Relaxed structures: amorphous SiO2/HfO2 with an oxide layer of 50% C and 50% Ga

Each slab has the added oxide between SiO2 below and HfO2 above. Learned potentials melted, quenched and relaxed it. DFT then relaxed only its middle, for up to 12 steps.

A slab (C4Ga4Hf24O110Si24), relaxed in r2SCAN:
166
Lattice="10.5 0 0 0 10.5 0 0 0 29" pbc="T T F"
O 0.84 8.941 5.024
O 9.098 7.178 5.266
O 5.346 7.885 5.343
O 3.725 9.862 5.287
O 8.989 4.465 5.529
O 6.382 10.398 5.478
O 1.665 0.791 5.591
O 8.192 1.866 5.684
O 4.191 5.452 5.719
O 6.791 5.821 5.744
Si 2.143 9.735 5.728
O 2.261 3.598 5.755
Si 9.937 8.491 5.803
Si 5.168 9.394 5.911
O 8.937 9.77 5.893
Si 8.383 5.905 6.013
Si 5.375 6.476 6.142
Si 7.77 0.373 6.192
Si 1.586 2.216 6.353
Si 9.028 3.075 6.38
Si 2.922 4.879 6.547
O 0.037 2.566 6.559
O 1.899 6.135 6.786
O 2.336 8.826 7.089
O 10.449 7.977 7.257
O 5.347 9.317 7.539
O 8.534 5.994 7.638
Si 1.474 7.513 7.566
O 2.355 1.893 7.739
O 5.153 6.781 7.739
O 7.542 0.557 7.787
O 8.458 3.424 7.878
O 3.437 4.273 7.978
Si 8.52 4.809 8.749
Si 5.214 8.133 8.654
Si 2.932 2.97 8.793
O 1.649 7.217 9.135
Si 8.275 0.337 9.183
O 9.771 0.946 9.315
O 7.031 4.884 9.479
O 4.081 2.171 9.631
O 6.436 7.933 9.636
O 8.531 9.286 9.578
O 4.065 8.531 9.704
O 1.871 3.577 9.863
O 9.639 4.968 9.898
O 0.809 9.43 10.139
O 7.251 0.956 10.242
Si 0.151 0.334 10.548
Si 1.28 7.924 10.542
Si 7.672 8.328 10.536
C 6.53 4.32 10.568
O 8.337 6.95 10.909
O 5.475 4.606 11.044
O 1.081 1.503 11.069
O 7.369 3.372 11.098
O 3.534 0.091 11.195
Si 4.03 1.625 11.17
Si 9.542 5.946 11.224
Si 3.783 9.008 11.232
O 0.318 6.92 11.347
Si 1.677 2.977 11.362
Si 6.947 1.841 11.534
O 2.472 8.153 11.602
O 9.722 0.024 11.826
O 5.43 1.679 11.923
O 7.296 9.082 11.932
O 3.099 2.612 12.027
O 0.904 3.942 12.342
O 4.822 8.684 12.426
O 9.104 5.21 12.585
O 7.716 1.337 12.84
Si 6.265 8.682 13.109
Si 9.132 0.625 13.174
Ga 9.979 3.894 13.412
O 6.56 7.053 13.438
O 9.888 2.004 13.749
O 9.144 9.95 14.247
C 7.387 6.532 14.267
O 2.335 9.073 14.457
O 6.459 9.44 14.508
O 7.194 5.353 14.678
O 8.418 7.158 14.76
C 1.613 8.407 15.043
O 9.699 4.076 15.328
O 4.071 6.541 15.492
Ga 9.813 2.177 15.635
O 0.863 7.73 15.651
Hf 8.012 9.404 15.811
O 0.885 1.269 15.989
Ga 8.529 5.473 16.038
O 4.784 4.547 16.309
C 4.486 5.798 16.337
O 8.805 0.807 16.411
O 7.082 7.721 16.78
O 9.743 6.033 17.447
O 9.549 9.16 17.445
Hf 0.158 0.508 17.549
O 7.42 5.118 17.513
O 2.02 3.158 17.634
O 4.7 6.31 17.651
O 6.997 9.935 17.714
O 9.946 2.627 17.821
O 1.778 6.105 17.846
O 1.574 9.426 17.788
O 7.06 2.431 17.863
Hf 5.682 8.187 18.041
Hf 5.747 4.005 18.07
Hf 0.545 4.365 18.095
Hf 0.434 7.698 18.056
O 4.552 9.97 18.234
Ga 5.913 0.874 18.275
O 4.636 2.186 18.316
Hf 8.286 5.938 19.212
Hf 8.47 2.504 19.282
Hf 2.957 2.713 19.251
Hf 3.149 6.117 19.323
Hf 2.899 9.509 19.303
Hf 8.343 9.498 19.285
O 9.483 0.657 19.373
O 4.21 4.41 19.394
O 9.498 4.378 19.53
O 9.456 7.693 19.477
O 4.148 7.839 19.509
O 2.018 0.867 19.648
O 6.893 7.829 19.636
O 6.949 0.763 19.848
O 1.657 4.372 19.824
O 6.915 4.354 19.797
O 1.635 7.816 19.774
O 2.854 2.569 21.428
O 8.102 2.58 21.42
O 2.856 6.075 21.427
O 8.105 6.066 21.42
O 2.852 9.571 21.428
O 8.1 9.568 21.419
O 0.328 2.573 21.614
O 5.576 2.573 21.615
O 0.331 6.074 21.619
O 5.579 6.072 21.613
O 0.326 9.573 21.614
O 5.574 9.573 21.615
Hf 1.445 0.823 21.91
Hf 6.692 0.823 21.903
Hf 1.448 4.323 21.91
Hf 6.699 4.322 21.905
Hf 1.447 7.824 21.912
Hf 6.694 7.823 21.902
Hf 4.113 2.571 23.01
Hf 9.36 2.572 23.004
Hf 4.116 6.071 23.008
Hf 9.36 6.07 23.006
Hf 4.11 9.571 23.011
Hf 9.358 9.571 23.003
O 0.009 0.822 23.432
O 2.819 0.821 23.382
O 5.262 0.822 23.435
O 8.069 0.824 23.368
O 0.013 4.321 23.434
O 2.824 4.324 23.38
O 5.266 4.322 23.433
O 8.072 4.324 23.381
O 0.01 7.824 23.435
O 2.822 7.824 23.384
O 5.264 7.821 23.431
O 8.07 7.82 23.372

A slab (C4Ga4Hf24O110Si24), relaxed in r2SCAN:
166
Lattice="10.5 0 0 0 10.5 0 0 0 30" pbc="T T F"
O 9.739 0.756 5.394
O 1.187 9.284 5.524
O 9.006 8.667 5.722
O 8.738 3.546 5.821
O 8.251 6.157 5.806
Si 10.173 9.781 5.98
O 3.973 8.956 6.123
O 6.047 0.08 6.239
O 2.245 6.961 6.181
Si 9.345 2.083 6.305
O 5.645 2.652 6.331
O 3.972 4.904 6.33
O 6.487 8.022 6.392
Si 2.411 8.58 6.396
Si 8.047 7.609 6.519
Si 8.325 4.835 6.743
O 3.032 2.526 6.848
Si 5.438 9.182 6.798
Si 6.451 1.424 7.043
O 0.265 2.458 6.971
Si 4.377 3.445 6.962
Si 2.793 5.747 7.109
O 8.058 1.578 7.165
Si 1.647 2.975 7.603
O 1.712 4.614 7.581
O 6.914 4.845 7.589
O 10.213 9.863 7.601
O 9.506 5.06 7.855
O 2.159 9.079 7.931
O 8.411 7.379 8.128
O 3.34 6.514 8.422
O 5.422 9.258 8.442
O 4.755 3.789 8.523
O 0.404 7.352 8.525
Si 0.667 8.96 8.545
O 5.941 1.275 8.576
Si 9.608 6.411 8.754
O 1.731 2.239 9.032
Si 6.05 4.673 8.97
Si 5.844 10.431 9.479
O 5.58 6.139 9.563
Si 4.027 6.562 9.864
O 0.287 9.396 10.012
O 7.064 4.024 10.068
O 7.286 10.127 10.194
O 9.663 5.98 10.319
Si 1.26 2.386 10.568
O 0.117 3.521 10.641
O 3.548 7.942 10.64
O 4.787 0.145 10.697
O 3.528 5.389 10.853
O 5.164 2.894 11.246
O 0.748 1.047 11.299
O 2.569 2.732 11.4
Si 6.744 3.205 11.438
Si 10.326 4.933 11.391
O 7.727 1.89 11.492
Si 0.302 10.021 11.467
Si 7.76 0.263 11.623
O 1.24 5.396 12.019
O 9.236 10.132 12.035
Si 2.963 8.343 12.139
Si 3.908 2.84 12.248
O 1.472 9.101 12.216
Si 4.914 0.103 12.327
Si 2.814 5.448 12.298
O 9.408 4.781 12.668
O 6.516 10.441 12.678
O 6.74 3.988 12.835
O 4.031 9.346 12.834
O 4.23 1.43 13.042
O 2.997 6.932 12.97
O 3.539 4.207 13.127
Ga 7.914 5.149 13.53
O 7.384 6.813 14.131
O 10.417 1.583 14.559
C 0.725 1.358 15.347
O 8.311 4.684 15.437
O 4.507 7.621 15.693
O 0.376 8.763 15.684
Ga 7.599 6.444 15.851
O 4.347 2.14 16.027
O 0.99 4.694 15.989
O 4.156 5.417 16.058
C 4.771 6.553 16.139
O 1.535 1.13 16.157
C 5.103 1.534 16.663
Hf 9.744 4.531 16.777
C 0.323 8.634 16.823
O 5.985 6.41 16.938
Hf 2.521 4.894 17.157
O 8.898 6.612 17.166
O 5.889 0.949 17.314
O 9.57 2.649 17.341
O 2.167 6.626 17.869
O 0.244 8.541 17.992
O 1.797 3.456 18.479
O 10.45 5.241 18.719
O 8.151 10.35 18.693
O 3.576 0.03 18.783
Hf 9.225 1.54 18.878
O 4.13 5.167 18.895
O 0.6 0.621 19.039
O 7.563 5.161 18.989
Hf 5.839 6.336 19.042
O 4.29 2.468 19.126
Hf 2.391 1.635 19.225
O 7.398 2.381 19.228
Hf 9.063 6.656 19.195
Ga 2.78 6.841 19.537
O 7.232 7.733 19.522
Ga 5.816 1.616 19.642
O 4.471 7.738 19.657
O 9.578 8.297 20.342
O 2.095 8.383 20.341
O 9.57 2.999 20.352
Hf 0.666 4.248 20.366
Hf 3.882 9.522 20.37
Hf 7.802 9.475 20.356
Hf 0.55 9.673 20.487
O 5.846 0.017 20.648
Hf 7.649 3.94 20.572
Hf 4.108 3.99 20.562
O 2.287 2.959 20.836
O 5.813 5.483 20.926
O 2.323 5.589 20.864
O 2.334 0.35 20.979
O 9.309 0.322 20.977
O 9.307 5.521 20.969
O 5.833 2.946 21.055
O 0.561 4.408 22.593
O 4.086 4.409 22.596
O 7.574 4.407 22.599
O 0.576 9.659 22.591
O 4.096 9.661 22.589
O 7.586 9.658 22.594
O 0.577 1.687 22.785
O 4.081 1.688 22.782
O 7.58 1.688 22.791
O 0.578 6.934 22.791
O 4.084 6.936 22.792
O 7.58 6.937 22.797
Hf 2.33 0.578 23.069
Hf 5.832 0.573 23.073
Hf 9.328 0.573 23.075
Hf 2.329 5.828 23.076
Hf 5.831 5.823 23.085
Hf 9.326 5.822 23.082
Hf 0.573 3.16 24.176
Hf 4.078 3.159 24.177
Hf 7.576 3.16 24.184
Hf 0.582 8.412 24.177
Hf 4.087 8.414 24.177
Hf 7.584 8.414 24.184
O 2.32 4.458 24.543
O 2.337 9.712 24.541
O 2.327 2.019 24.594
O 5.823 2.013 24.6
O 9.328 2.014 24.602
O 5.825 4.456 24.562
O 9.319 4.457 24.56
O 2.333 7.272 24.6
O 5.831 7.268 24.608
O 9.335 7.266 24.606
O 5.837 9.71 24.552
O 9.332 9.709 24.554

A slab (C4Ga4Hf24O110Si24), relaxed in r2SCAN:
166
Lattice="10.5 0 0 0 10.5 0 0 0 29" pbc="T T F"
O 8.508 2.124 5.192
O 2.84 7.321 5.242
O 8 7.351 5.203
O 0.157 7.94 5.16
O 0.565 1.267 5.347
O 5.884 2.443 5.432
O 5.411 6.386 5.407
O 2.162 9.77 5.357
O 3.276 1.653 5.563
O 7.429 4.682 5.561
O 9.048 9.944 5.558
Si 1.643 8.293 5.74
Si 9.534 1 5.825
Si 9.2 8.319 5.809
Si 7.337 3.072 5.866
Si 6.974 6.236 5.879
Si 1.981 0.748 5.972
Si 3.934 6.487 6.102
O 3.195 5.057 6.327
Si 4.66 1.943 6.382
O 4.979 0.571 7.197
O 1.437 8.235 7.336
O 9.583 1.3 7.429
O 9.196 7.953 7.412
O 7.467 2.858 7.474
O 4.41 3.12 7.471
O 7.012 6.582 7.48
O 4.149 7.168 7.543
O 1.915 0.639 7.618
Si 3.121 4.091 7.615
O 1.792 3.168 7.747
O 7.395 0.229 8.044
Si 8.22 1.629 8.232
Si 8.152 7.243 8.44
Si 5.835 0.018 8.45
Si 1.863 1.843 8.709
O 5.556 8.967 8.776
O 3.333 4.857 9.037
Si 4.544 7.72 8.978
Si 1.601 8.267 8.975
O 8.69 5.875 9.12
O 3.14 8.31 9.52
O 5.51 0.935 9.737
O 0.576 1.583 9.659
O 0.984 6.916 9.656
O 8.02 8.282 9.69
O 0.901 9.522 9.717
O 3.019 2.013 9.816
O 8.525 1.967 9.752
O 5.179 6.463 9.829
Si 4.487 5.004 10.181
O 5.301 3.58 10.256
Si 0.555 0.289 10.662
Si 8.517 5.408 10.652
O 7.684 4.091 10.843
Si 5.426 2.069 10.87
O 10.042 5.185 11.128
Si 0.439 6.538 11.141
Si 8.21 2.636 11.173
Si 8.338 7.996 11.283
O 9.68 0.058 11.412
Si 2.714 1.973 11.441
O 7.737 6.51 11.539
O 9.955 7.769 11.594
O 1.767 0.684 11.73
O 6.863 1.822 11.7
O 3.912 5.197 11.673
O 4.651 9.185 11.819
O 4.249 1.81 11.968
O 2.071 3.366 11.979
O 1.59 6.12 12.196
O 7.582 9.022 12.248
O 9.279 2.591 12.358
Ga 8.273 0.124 12.509
Si 2.562 4.846 12.489
C 4.066 8.781 12.735
O 3.488 8.378 13.659
O 7.589 4.217 14.046
O 8.14 0.966 14.05
O 2.857 4.786 14.072
Hf 9.095 2.833 14.358
O 0.152 3.912 14.771
O 5.512 4.148 14.826
C 6.697 3.736 14.855
O 5.712 0.163 15.492
O 8.48 9.295 15.573
O 7.147 2.818 15.66
Hf 3.82 4.989 15.732
O 7.051 6.771 15.711
O 4.838 6.704 15.799
O 3.963 1.496 15.937
Hf 7.743 0.486 16.011
Ga 0.376 5.019 16.144
C 4.715 0.503 16.183
O 9.468 1.636 16.168
O 10.241 6.739 16.171
Ga 8.647 7.651 16.196
C 5.955 7.119 16.26
O 2.1 5.454 16.836
O 4.424 3.881 17.291
O 5.935 7.875 17.299
O 4.426 10.353 17.304
O 9.613 4.121 17.354
O 1.925 8.28 17.747
Hf 0.047 2.137 17.83
O 1.822 3.232 17.818
O 1.646 0.754 17.865
Ga 0.368 7.424 17.935
O 7.267 0.028 18.007
Hf 3.406 1.951 17.986
O 9.044 7.982 17.995
O 5.48 1.945 18.6
O 6.829 5.699 18.845
O 9.65 0.814 18.89
Hf 2.186 4.877 18.946
Hf 5.524 3.983 19.031
O 0.37 5.915 19.047
O 4.036 5.848 19.068
Hf 2.104 9.691 19.071
Hf 8.982 4.693 19.159
Hf 5.492 7.185 19.174
Hf 8.799 9.62 19.171
Hf 5.472 10.498 19.168
O 3.568 0.652 19.557
O 7.425 3.407 19.65
O 10.462 3.355 19.644
O 4.035 8.663 19.586
O 3.595 3.399 19.68
O 6.929 8.698 19.72
O 0.244 8.869 19.682
O 1.963 4.662 21.291
O 5.46 4.668 21.289
O 8.961 4.662 21.286
O 1.964 9.91 21.29
O 5.461 9.917 21.287
O 8.958 9.913 21.287
O 1.961 2.133 21.483
O 5.46 2.14 21.481
O 8.962 2.136 21.483
O 1.96 7.383 21.484
O 5.461 7.39 21.488
O 8.961 7.385 21.478
Hf 0.212 3.25 21.772
Hf 3.71 3.253 21.772
Hf 7.211 3.254 21.77
Hf 0.211 8.499 21.77
Hf 3.709 8.502 21.774
Hf 7.211 8.504 21.77
Hf 1.96 0.663 22.874
Hf 5.46 0.667 22.871
Hf 8.959 0.665 22.872
Hf 1.96 5.913 22.876
Hf 5.46 5.917 22.875
Hf 8.96 5.916 22.87
O 0.21 4.62 23.244
O 3.712 4.621 23.247
O 7.211 4.622 23.244
O 0.209 9.869 23.241
O 3.712 9.871 23.247
O 7.211 9.872 23.245
O 0.21 1.811 23.302
O 3.71 1.813 23.298
O 7.209 1.814 23.296
O 0.208 7.062 23.299
O 3.708 7.063 23.302
O 7.214 7.064 23.297

A slab (C4Ga4Hf24O110Si24), relaxed in r2SCAN:
166
Lattice="10.5 0 0 0 10.5 0 0 0 30" pbc="T T F"
O 2.934 7.616 5.399
O 2.021 5.082 5.552
O 2.283 10.496 5.767
O 10.009 3.853 5.918
O 4.697 5.555 5.957
Si 3.159 6.142 6.083
O 1.854 2.555 6.172
O 7.084 4.106 6.173
Si 2.674 8.983 6.281
Si 1.091 3.98 6.351
O 6.705 0.15 6.531
O 4.266 1.364 6.738
O 9.384 10.019 6.728
Si 2.622 1.268 6.751
Si 8.585 3.684 6.764
Si 6.032 5.204 6.847
O 4.204 9.258 6.858
Si 5.177 0.056 7.138
O 8.49 2.088 7.108
O 6.965 6.523 7.1
O 1.292 8.655 7.112
Si 8.154 0.487 7.259
O 9.471 7.399 7.331
Si 10.236 8.835 7.523
O 2.877 6.383 7.67
O 1.141 4.42 7.917
O 8.774 4.814 7.944
Si 8.352 6.4 7.963
O 2.164 1.002 8.31
O 5.543 4.683 8.321
Si 2.068 5.465 8.733
O 5.476 10.496 8.7
O 8.065 0.122 8.837
O 5.534 7.759 9.098
O 10.206 9.215 9.104
O 8.412 7.113 9.489
Si 5.126 9.147 9.526
O 0.945 6.155 9.637
O 3.253 4.997 9.726
Si 4.88 4.785 9.775
Si 1.499 0.956 9.858
O 10.334 1.196 10.023
Si 8.806 0.471 10.246
Si 9.362 8.245 10.217
O 4.942 3.247 10.27
O 2.522 1.998 10.588
O 1.733 10.113 10.73
O 5.636 5.738 10.845
O 4.225 9.514 10.776
O 8.729 9.519 11.011
O 7.728 1.374 11.093
O 2.378 7.67 11.093
Si 1.113 6.686 11.15
Si 3.916 2.503 11.257
O 9.261 4.176 11.345
O 10.243 7.503 11.374
Si 2.802 9.164 11.493
O 4.952 1.419 11.902
C 9.866 3.482 12.049
O 1.398 5.479 12.214
Si 6.563 1.256 12.258
O 3.337 3.519 12.382
Si 5.429 6.313 12.361
O 3.852 6.117 12.618
O 5.715 7.878 12.694
O 10.461 2.786 12.767
Si 2.799 4.946 12.88
O 6.643 10.296 12.919
O 2.911 9.261 13.089
O 6.945 2.408 13.321
O 6.274 5.368 13.356
Si 6.282 8.979 13.776
Hf 7.003 3.973 14.438
O 7.578 8.324 14.438
O 2.72 4.791 14.49
O 8.888 4.824 14.575
O 4.476 2.432 14.654
C 3.671 1.617 14.753
O 2.857 0.795 14.871
Hf 3.056 8.756 15.016
O 5.256 9.498 15.018
O 4.183 7.038 15.262
C 9.48 4.013 15.393
O 1.771 7.064 15.43
O 0.971 9.522 15.433
O 8.848 2.898 15.615
Si 3.036 5.96 15.568
O 9.369 10.24 15.883
C 0.208 10.396 15.9
O 0.061 4.322 15.956
Ga 8.409 8.598 15.967
O 5.986 3.98 16.115
O 0.528 0.991 16.456
O 9.471 7.318 16.591
Hf 0.462 6.204 16.861
O 3.564 9.325 16.9
O 2.761 5.318 17.021
O 6.965 1.141 17.183
Hf 5.531 10.057 17.151
Hf 9.087 1.542 17.395
O 7.217 8.925 17.395
O 4.509 1.358 17.596
Hf 6.026 2.916 17.707
O 7.884 3.45 18.214
O 1.39 7.271 18.331
O 10.361 2.403 18.528
O 10.197 5.361 18.551
O 2.32 3.317 18.725
Hf 2.98 8.458 18.674
O 9.138 10.454 18.695
Ga 3.363 4.974 18.813
Hf 2.902 1.428 18.866
O 4.225 6.717 18.878
O 1.813 10.216 18.908
Ga 8.27 8.728 19.043
O 7.504 6.771 19.101
O 4.944 3.851 19.221
Ga 8.358 5.031 19.187
O 4.95 9.293 19.154
Hf 0.577 3.483 20.005
O 9.931 8.429 19.961
Hf 5.781 7.31 20.124
Hf 0.053 0.089 20.248
Hf 0.502 6.745 20.171
O 2.044 5.203 20.27
O 4.08 1.223 20.449
O 1.541 1.676 20.503
O 7.087 9.088 20.49
O 7.255 4.49 20.642
O 2.464 8.153 20.555
O 9.502 1.713 20.807
O 9.755 5.069 20.775
Hf 5.526 3.766 21.301
O 4.661 5.701 21.345
Hf 5.498 10.406 21.317
O 6.391 1.873 21.488
O 6.994 6.868 21.779
O 4.973 8.358 21.976
O 1.446 10.166 21.974
O 1.081 3.522 22.1
O 1.3 6.782 22.114
O 9.457 10.142 22.098
Hf 2.657 1.53 22.236
Hf 8.263 1.387 22.389
O 3.705 3.349 22.389
Hf 2.6 5.143 22.414
Hf 8.296 5.21 22.354
O 9.342 7 22.352
Hf 2.888 8.567 22.423
O 8.951 3.306 22.593
O 3.884 10.491 22.661
Hf 7.959 8.51 22.759
O 6.956 10.303 22.757
O 6.387 4.723 23.134
Hf 5.513 6.587 23.213
O 3.518 6.733 23.474
Hf 0.264 10.24 23.687
Hf 0.088 3.355 23.794
Hf 0.203 6.893 23.813
O 1.476 1.572 23.899
O 9.472 1.39 24.081
O 1.469 4.997 24.122
O 9.493 5.181 24.134
O 1.557 8.618 24.053
O 6.789 7.713 24.164
O 9.53 8.65 24.238

A slab (C4Ga4Hf24O110Si24), relaxed in r2SCAN:
166
Lattice="10.5 0 0 0 10.5 0 0 0 30" pbc="T T F"
O 0.076 7.246 5.363
O 2.615 6.814 5.539
O 3.907 4.44 5.944
O 7.717 6.801 5.892
O 5.443 2.107 6.03
O 1.752 9.341 6.005
O 6.523 4.466 6.081
Si 1.427 7.761 6.115
O 3.986 0.092 6.189
O 5.176 6.732 6.181
Si 9.23 7.217 6.292
Si 3.738 6.014 6.372
O 6.92 10.473 6.375
Si 5.208 3.607 6.507
O 9.103 8.836 6.478
Si 6.545 5.991 6.648
Si 5.449 0.635 6.709
Si 2.524 10.424 6.937
Si 8.323 10.082 7.146
O 1.488 1.186 7.163
O 9.348 0.839 7.348
O 9.539 5.99 7.336
O 10.342 3.313 7.377
O 1.266 7.563 7.731
Si 0.108 1.765 7.857
O 3.376 6.123 7.957
O 5.057 3.62 8.123
Si 10.142 4.735 8.157
O 5.37 0.556 8.329
O 6.45 5.825 8.299
O 2.964 9.984 8.456
O 7.96 9.428 8.572
Si 2.001 6.512 8.728
O 1.083 5.178 8.768
Si 5.653 4.68 9.186
Si 4.172 0.146 9.334
O 0.319 1.775 9.439
O 9.211 4.634 9.47
O 3.767 1.486 10.149
O 4.414 5.178 10.126
Si 8.145 9.853 10.141
O 8.46 0.969 10.219
O 2.107 7.04 10.248
O 6.598 3.951 10.318
O 4.382 9.529 10.486
Si 9.854 1.685 10.727
O 6.818 9.428 10.929
Si 9.536 4.652 11.06
O 9.305 9.169 11.079
O 9.687 3.098 11.441
O 0.362 5.452 11.469
Si 3.96 1.674 11.742
Si 4.274 4.803 11.702
Si 1.685 6.339 11.656
Si 5.447 9.671 11.687
O 0.048 0.779 11.845
Si 6.916 4.284 11.919
O 8.266 5.194 11.895
O 4.131 3.224 12.025
O 5.386 0.81 12.155
O 2.942 5.506 12.237
O 5.662 5.216 12.426
Si 9.607 10.098 12.428
O 2.783 1.02 12.583
O 1.408 7.392 12.815
O 7.08 3 12.854
O 5.153 8.802 12.968
O 8.247 0.154 13.055
Ga 6.93 1.317 13.434
O 0.04 9.433 13.534
Si 1.129 8.378 14.028
Ga 2.642 0.562 14.281
O 2.614 9.125 14.326
Ga 4.453 8.443 14.567
O 10.089 3.743 14.855
O 2.835 4.161 14.99
O 5.605 6.946 15.004
O 6.377 0.806 15.061
O 1.13 0.969 15.301
O 3.829 1.244 15.442
O 0.522 7.766 15.364
C 9.571 3.511 15.866
C 2.283 4.506 15.938
C 4.949 6.543 16.011
Si 5.166 0.601 16.094
O 3.727 7.044 16.1
O 4.705 9.437 16.172
C 1.4 0.764 16.53
O 9.052 3.287 16.882
O 1.71 4.856 16.895
O 5.41 5.755 16.891
O 1.62 10.009 16.951
Hf 10.293 8.48 17.085
O 9.217 10.145 17.081
O 1.439 1.664 17.393
O 5.485 1.058 17.592
Hf 3.289 8.609 17.613
O 9.144 7.01 17.729
O 1.571 7.564 17.833
O 3.925 7.191 18.841
Hf 8.793 0.317 18.91
O 3.486 10.187 18.87
O 7.053 4.538 18.953
Hf 5.31 5.696 18.996
O 7.074 9.709 18.972
O 3.525 4.603 19.078
Hf 1.942 5.992 19.12
O 0.087 9.478 19.064
O 0.078 4.944 19.15
Hf 8.613 5.93 19.244
Hf 1.601 0.536 19.312
Ga 5.31 0.465 19.326
O 10.287 1.688 19.546
O 7.666 1.851 19.506
O 6.676 7.002 19.615
O 5.115 2.208 20.202
O 2.083 2.276 20.186
Hf 6.952 3.252 20.537
Hf 0.188 3.433 20.509
O 1.554 7.276 20.476
O 8.979 7.396 20.544
Hf 7.116 8.717 20.649
Hf 3.597 3.422 20.736
O 8.807 4.298 20.94
Hf 0.153 8.533 20.869
O 1.825 4.654 21.018
O 5.313 4.739 20.953
O 5.527 10.009 20.958
O 8.805 9.958 20.967
O 1.568 10.123 21.053
O 0.065 1.364 22.628
O 3.556 1.364 22.628
O 7.062 1.359 22.626
O 0.068 6.611 22.609
O 3.551 6.612 22.61
O 7.062 6.606 22.607
O 0.063 4.082 22.821
O 3.563 4.083 22.821
O 7.063 4.077 22.812
O 0.066 9.336 22.811
O 3.562 9.336 22.811
O 7.063 9.332 22.805
Hf 1.813 5.199 23.1
Hf 5.314 5.194 23.095
Hf 8.813 5.193 23.095
Hf 5.314 10.45 23.103
Hf 8.815 10.449 23.104
Hf 1.813 10.455 23.109
Hf 0.063 2.612 24.215
Hf 3.563 2.613 24.215
Hf 7.063 2.61 24.212
Hf 0.065 7.859 24.196
Hf 3.562 7.861 24.197
Hf 7.064 7.858 24.191
O 1.812 1.317 24.591
O 5.314 1.314 24.581
O 8.813 1.312 24.584
O 1.813 3.761 24.634
O 5.316 3.759 24.634
O 8.81 3.757 24.633
O 1.812 6.567 24.574
O 5.311 6.565 24.561
O 8.815 6.562 24.563
O 1.813 9.009 24.628
O 5.315 9.005 24.623
O 8.812 9.002 24.621
